Relaxed structures: amorphous Co68Al16P16

A learned potential made each cell by melting and quenching, and DFT then relaxed it at 0 K.

A cell of the glass, with its volume free (16 Al, 68 Co and 16 P atoms), relaxed in r2SCAN:
100
Lattice="10.4252 0 0 0 10.4252 0 0 0 10.4252" pbc="T T T"
Co 0.823 6.025 0.099
Al 3.111 3.588 0.386
Co 8.812 6.208 0.381
Co 4.586 7.61 0.578
Al 10.113 8.264 0.643
Co 6.6 6.544 0.804
Co 3.412 1.312 0.908
Co 7.09 1.21 0.97
Co 9.957 4.171 0.971
Co 7.604 8.955 0.985
P 5.608 9.875 0.991
Co 3.13 5.887 1.197
P 5.344 2.467 1.34
Co 9.549 0.239 1.522
Co 1.001 2.2 1.578
Co 1.317 10.023 1.663
Co 3.572 9.423 1.887
Co 1.569 7.642 2.006
Al 8.761 2.409 2.141
Al 5.228 5.008 2.054
Al 1.591 4.574 2.338
Co 8.006 4.805 2.257
P 8.108 7.321 2.351
Co 10.151 6.25 2.527
Co 5.21 0.765 2.741
Co 3.794 3.157 2.677
P 3.691 7.424 2.722
Co 5.811 8.432 2.666
Al 7.791 0.006 3.107
Al 2.677 0.962 3.282
Co 6.507 2.786 3.262
Al 10.135 8.76 3.369
Co 10.082 3.8 3.454
Co 6.64 6.26 3.558
Co 0.133 0.729 3.676
Co 1.974 6.467 3.997
Co 2.079 9.086 4.043
Al 4.403 9.528 4.393
Co 8.69 7.062 4.546
Co 8.557 2.17 4.563
P 0.988 2.515 4.563
Al 3.049 4.298 4.614
Co 5.439 4.484 4.574
Co 4.614 6.935 4.583
Co 8.069 4.534 4.651
P 10.372 5.643 4.691
Co 4.435 1.919 4.804
Co 6.387 0.572 4.912
Al 6.728 8.457 4.927
Co 8.928 9.755 5.41
Co 0.371 7.81 5.626
P 0.9 9.982 5.6
Co 6.609 2.915 5.774
Co 10.276 3.795 6
Co 6.662 6.012 6.031
Co 10.2 1.394 6.071
Al 2.756 7.723 6.093
Co 3.22 0.249 6.18
Co 1.633 5.497 6.168
P 7.867 1.179 6.413
Co 2.123 2.786 6.523
P 4.353 3.241 6.537
Co 4.024 5.501 6.589
Co 5.046 8.065 6.691
Co 9.672 5.916 6.856
Al 8.197 7.766 6.878
Al 8.102 4.173 7.092
Co 6.928 9.747 7.103
Co 5.571 1.453 7.256
Co 1.23 0.644 7.683
Al 0.066 8.871 7.742
P 4.803 9.903 7.801
Co 5.852 4.08 7.94
P 5.612 6.319 7.92
Co 9.031 0.429 8.024
P 10.275 2.494 8.008
Co 1.404 6.894 8.076
Co 2.541 9.224 8.056
Co 1.156 4.447 8.231
Co 3.428 1.331 8.444
Co 3.445 3.77 8.47
Co 7.48 2.293 8.597
Co 7.592 6.024 8.658
Co 3.819 7.382 8.71
P 9.784 6.693 8.897
Co 9.433 4.331 9.086
Co 8.543 8.527 9.127
Co 6.119 8.103 9.159
Co 6.473 0.084 9.305
P 2.706 5.672 9.446
Co 1.437 2.261 9.615
Co 5.331 2.456 9.622
Co 0.222 10.185 9.74
Co 4.185 9.693 9.848
Co 4.992 5.329 9.868
P 2.246 0.142 10.018
P 8.493 0.087 10.087
Co 9.42 2.106 10.152
Co 2.158 8.217 10.266
Al 7.272 4.08 10.352

A cell of the glass, with its volume free (16 Al, 68 Co and 16 P atoms), relaxed in r2SCAN:
100
Lattice="10.3982 0 0 0 10.3982 0 0 0 10.3982" pbc="T T T"
Co 9.428 5.964 0.063
Co 9.551 1.501 0.356
Co 2.561 2.476 0.612
Co 3.108 6.603 0.577
P 3.27 4.439 0.973
P 2.618 8.666 1.05
Al 6.34 3.565 1.118
Co 1.01 4.801 1.227
Co 0.804 7.434 1.245
P 9.054 7.878 1.163
Co 8.124 9.98 1.168
Al 5.034 1.425 1.307
Al 7.177 5.974 1.268
Co 5.398 7.546 1.317
Co 1.313 0.06 1.383
Al 9.07 3.809 1.582
Co 4.175 9.722 2.026
Co 0.677 2.448 2.187
Co 7.463 1.696 2.26
Co 4.818 5.342 2.28
P 6.334 9.822 2.418
P 9.6 0.761 2.452
Co 9.199 6.193 2.625
Co 7.496 8.047 2.672
Al 2.891 1.358 2.839
Al 2.101 6.121 2.834
Co 2.63 3.811 2.999
Co 9.836 8.903 2.981
Co 7.274 4.236 3.146
Co 4.11 7.498 3.293
Co 1.899 8.716 3.283
Co 4.913 3.186 3.377
Co 0.124 4.433 3.542
Co 5.364 0.778 3.811
Co 0.854 0.432 3.9
Al 6.267 6.358 3.991
Co 7.961 10.308 4.03
Co 9.215 2.359 4.109
P 6.829 2.456 4.23
P 3.797 9.647 4.215
Co 0.235 6.853 4.304
Co 5.924 8.749 4.414
Co 3.973 5.48 4.461
Co 1.276 2.691 4.595
Al 8.549 5.209 4.829
Co 8.302 7.74 4.88
P 2.415 7.192 4.977
P 3.443 3.463 5.206
Co 3.127 1.273 5.271
Co 1.646 5.097 5.29
Al 10.363 8.957 5.401
Co 5.982 4.249 5.516
Co 2.334 9.306 5.775
Co 6.551 1.329 6.001
Co 4.349 7.448 6.099
P 6.981 9.532 6.102
Co 10.143 3.827 6.151
Co 4.782 10.114 6.174
Co 8.889 0.274 6.3
Al 0.838 1.024 6.29
P 8.506 2.415 6.298
Co 9.746 6.421 6.542
Co 6.701 6.648 6.478
Co 3.574 5.112 6.77
Co 4.491 2.563 7.008
Co 7.869 4.574 7.024
Co 2.005 2.991 7.06
Co 1.774 7.175 7.137
Co 8.418 8.442 7.295
Co 2.828 0.424 7.646
P 1.302 5.009 7.578
P 3.531 8.774 7.708
Co 0.264 9.578 7.716
Co 5.831 8.622 7.863
Co 6.979 2.595 7.951
Al 5.516 4.678 7.995
Co 9.833 2.088 8.053
Al 5.425 0.718 8.31
P 8.154 6.396 8.3
Co 9.723 4.738 8.501
Co 3.785 6.628 8.569
Co 10.193 7.538 8.73
P 3.136 2.175 8.811
Al 8.491 0.059 8.862
Co 3 4.312 9.103
Co 6.115 6.928 9.336
Co 1.876 8.689 9.317
Al 1.06 0.745 9.367
P 8.541 2.961 9.523
Co 7.358 4.701 9.545
Co 1.357 6.097 9.531
Co 5.038 2.82 9.633
Co 7.98 8.115 9.725
Al 0.679 3.321 9.815
Co 4.238 8.551 9.891
Co 3.386 0.393 10.201
Co 6.989 1.489 10.198
Co 5.03 5.238 10.339
Co 10.138 9.348 10.301
Al 6.178 9.613 10.282

A cell of the glass, with its volume free (16 Al, 68 Co and 16 P atoms), relaxed in r2SCAN:
100
Lattice="10.4275 0 0 0 10.4275 0 0 0 10.4275" pbc="T T T"
Co 1.314 10.098 0.085
Co 1.965 2.128 0.296
Co 7.89 7.892 0.317
Co 9.808 6.19 0.487
Al 3.626 0.373 0.577
Co 4.614 2.825 0.635
Co 0.868 4.29 0.553
Co 3.168 8.254 0.635
P 7.904 1.412 0.801
Co 7.165 3.449 0.858
Al 5.52 7.747 0.878
Co 9.903 2.269 1.066
Co 9.611 10.038 1.089
Co 4.513 5.403 1.246
Al 2.249 6.167 1.266
Co 0.698 8.108 1.263
P 2.813 3.721 1.512
Al 7.29 9.646 1.82
Al 9.168 4.355 2.033
Co 7.082 5.807 1.993
Al 1.076 0.862 2.276
Co 6.124 1.552 2.279
Co 4.841 9.663 2.315
P 5.614 3.795 2.373
Al 9.023 7.388 2.411
Co 3.309 1.799 2.577
Co 2.465 9.334 2.573
Co 0.547 5.789 2.779
Co 8.613 1.095 3.008
Co 0.877 3.298 2.978
Al 3.998 7.279 3.085
Co 6.457 7.772 3.234
Co 2.922 4.906 3.301
P 1.204 7.744 3.424
Co 10.174 9.478 3.401
Co 7.419 3.625 3.664
Co 5.458 5.434 3.788
P 4.704 0.886 3.941
Co 6.638 10.173 3.963
Co 9.692 4.768 4.395
P 8.241 8.664 4.385
Co 2.548 0.139 4.55
P 9.271 2.687 4.494
Co 4.942 3.07 4.466
Co 0.471 1.304 4.557
Al 7.745 6.077 4.584
Al 2.568 2.72 4.718
Co 9.981 7.248 4.696
Co 4.526 9.187 4.747
Co 1.354 5.787 5.106
Co 2.564 7.947 5.129
Al 6.898 1.683 5.232
Co 8.768 0.066 5.317
Co 5.287 7.1 5.416
Al 3.637 5.256 5.518
P 6.109 4.498 5.74
Al 0.635 9.53 5.745
Co 0.687 3.62 5.981
Co 4.389 1.157 6.11
Co 6.559 9.339 6.144
Co 8.154 3.658 6.242
Co 8.703 7.943 6.54
Co 9.675 5.664 6.58
Co 2.022 1.363 6.713
Al 10.062 1.551 6.816
Co 7.134 6.104 6.959
Al 3.2 9.658 6.959
Co 3.309 3.283 7.078
Co 5.817 2.763 7.152
Co 3.208 7.186 7.231
Co 0.744 7.441 7.164
Co 1.946 5.201 7.41
Co 7.79 0.908 7.472
P 5.414 7.519 7.502
Co 4.873 5.186 7.603
P 9.163 9.685 7.724
Co 5.59 0.182 7.914
Co 0.845 9.849 8.099
P 8.394 2.761 8.277
Co 0.96 3.167 8.428
Co 7.168 8.593 8.363
Co 7.045 4.374 8.647
Co 3.945 1.635 8.723
P 0.152 5.254 8.71
Co 8.742 6.539 8.65
P 1.762 1.169 8.844
Co 4.49 8.75 8.965
P 5.048 3.611 9.12
P 2.281 8.567 9.062
Co 9.935 1.354 9.325
Co 6.241 6.582 9.328
Co 6.517 1.876 9.413
Al 3.866 6.414 9.503
Co 2.957 4.204 9.585
Co 1.478 6.668 9.558
Co 9.929 8.419 9.599
Co 8.074 10.249 9.744
Co 9.245 3.929 9.833
Co 5.832 10.093 10.298
P 7.765 5.479 10.423

A cell of the glass, with its volume free (16 Al, 68 Co and 16 P atoms), relaxed in r2SCAN:
100
Lattice="10.4181 0 0 0 10.4181 0 0 0 10.4181" pbc="T T T"
Co 3.766 10.107 0.016
Co 10.02 4.621 0.198
Co 9.203 0.931 0.252
Al 10.278 8.917 0.282
Co 5.874 5.941 0.379
Co 8.811 7.004 0.35
Co 6.865 1.675 0.618
Co 1.447 0.411 0.654
Al 2.464 7.952 0.851
P 6.623 3.912 1.136
Co 4.347 4.023 1.09
Al 1.892 4.819 1.076
Al 7.597 9.479 1.104
Co 0.694 2.654 1.445
Co 4.943 8.389 1.364
Al 3.505 1.746 1.554
Co 8.829 2.95 1.688
Co 0.386 6.708 1.738
Co 5.54 0.244 1.85
Co 8.216 5.212 1.76
P 10.089 0.645 2.178
Al 4.066 6.085 2.167
Al 6.802 7.08 2.317
Co 3.077 9.809 2.28
Co 5.756 2.51 2.566
Co 9.043 8.07 2.608
Co 0.774 9.143 2.646
Co 7.887 1.057 2.744
Co 10.232 4.649 2.943
Co 1.671 1.045 3.147
Co 5.986 4.99 3.178
Co 2.397 7.476 3.305
P 1.586 3.383 3.351
Co 3.724 3.673 3.416
Co 6.971 9.112 3.51
P 4.825 9.693 3.619
Co 3.975 1.348 3.834
Co 7.74 3.284 3.78
Co 10.059 2.25 3.882
Co 8.446 5.957 3.997
P 0.383 6.653 3.962
Co 4.666 7.557 3.964
Co 9.362 10.093 4.089
Co 6.224 1.008 4.532
P 5.506 3.09 4.727
Co 1.814 5.093 4.807
Co 2.928 9.771 4.797
P 0.682 0.521 5.06
Al 4.395 5.293 5.135
Al 6.665 7.057 5.11
Co 0.865 8.548 5.081
Co 2.241 2.363 5.219
Al 9.308 4.183 5.485
P 7.617 10.016 5.466
Co 8.36 1.79 5.602
Co 6.806 4.654 5.617
Al 9.169 7.754 5.578
Al 2.851 7.269 5.679
Co 5.418 9.294 5.657
Al 4.126 0.9 6.403
Co 0.189 2.082 6.607
P 1.236 4.079 6.629
Co 9.539 10.027 6.598
Co 5.021 7.135 6.789
Co 1.794 0.177 6.879
Co 5.033 3.167 6.918
Co 8.179 6.073 7.029
Co 7.381 8.49 7.048
Co 0.74 6.326 7.072
Co 6.498 0.545 7.174
Co 3.153 5.203 7.22
P 0.845 8.627 7.212
Co 3.412 8.924 7.294
Co 7.414 3.478 7.453
Co 2.497 2.526 7.637
Co 9.693 4.076 7.859
P 5.448 9.122 7.883
Co 8.85 1.664 7.994
Al 5.799 5.371 7.997
P 2.727 7.022 8.354
Co 9.6 8.05 8.354
Co 0.114 0.17 8.753
P 3.903 3.779 8.768
P 9.651 5.988 8.828
Co 4.486 1.554 8.938
P 6.721 1.722 8.889
Co 1.43 4.522 8.891
Al 8.25 9.901 8.882
P 2.332 0.795 9.016
Co 1.825 9.007 9.123
Co 0.353 2.438 9.398
Al 6.923 7.626 9.359
Co 4.453 7.893 9.442
Co 5.886 3.575 9.53
Co 7.746 5.228 9.477
Co 6.016 10.096 9.737
Co 8.399 3.057 9.807
Co 1.029 6.71 9.795
Co 3.527 5.622 9.856
Co 2.557 2.8 10.158
